Relaxed point defects in Zr3Zn (Pm-3n)

Each is one defect in a periodic cell, named by the atoms that it adds and removes. Nearby atoms may have rearranged, and its site needn't be the most stable one. Unless it was free, the lattice is the bulk crystal's, which may come from another functional.

One interstitial O atom (OZn16Zr48, net moment 1.7 μB), relaxed in r2SCAN with the lattice free:
65
Lattice="11.0317 0 0 0 11.0317 0 0 0 10.9713" pbc="T T T"
Zr 2.767 1.391 0.024
Zr 8.283 1.403 0
Zr 2.767 9.668 0.024
Zr 8.283 9.655 0
Zr 0.009 2.777 1.36
Zr 5.525 2.777 1.36
Zr 0.009 8.282 1.36
Zr 5.525 8.282 1.36
Zr 1.273 0.013 2.677
Zr 4.261 0.013 2.677
Zn 8.283 2.782 2.739
Zn 2.767 2.858 2.687
Zr 1.378 5.529 2.696
Zr 4.156 5.529 2.696
Zr 6.907 5.529 2.73
Zr 9.658 5.529 2.73
Zn 2.767 8.2 2.687
Zn 8.283 8.277 2.739
Zr 6.956 0.013 2.773
Zr 9.61 0.013 2.773
O 2.767 0.013 4.106
Zr 5.545 2.791 4.106
Zr 11.021 2.791 4.106
Zr 5.545 8.267 4.106
Zr 11.021 8.267 4.106
Zr 2.767 4.202 5.439
Zr 2.767 6.856 5.439
Zn 5.612 0.013 5.525
Zn 10.954 0.013 5.525
Zr 8.283 1.403 5.516
Zr 2.767 1.508 5.535
Zr 8.283 4.154 5.481
Zn 5.536 5.529 5.473
Zn 11.03 5.529 5.473
Zr 8.283 6.905 5.481
Zr 2.767 9.551 5.535
Zr 8.283 9.656 5.516
Zr 0.004 2.771 6.851
Zr 5.531 2.771 6.851
Zr 0.004 8.287 6.851
Zr 5.531 8.287 6.851
Zr 1.39 0.013 8.187
Zr 4.144 0.013 8.187
Zn 2.767 2.779 8.23
Zn 8.283 2.771 8.233
Zr 1.377 5.529 8.212
Zr 4.157 5.529 8.212
Zr 6.906 5.529 8.222
Zr 9.66 5.529 8.222
Zn 2.767 8.28 8.23
Zn 8.283 8.287 8.233
Zr 6.906 0.013 8.253
Zr 9.66 0.013 8.253
Zr 0.008 2.773 9.591
Zr 5.527 2.773 9.591
Zr 0.008 8.286 9.591
Zr 5.527 8.286 9.591
Zr 2.767 4.153 10.93
Zn 0.009 5.529 10.95
Zn 5.525 5.529 10.95
Zr 2.767 6.906 10.93
Zn 0.002 0.013 10.953
Zn 5.532 0.013 10.953
Zr 8.283 4.152 10.961
Zr 8.283 6.906 10.961
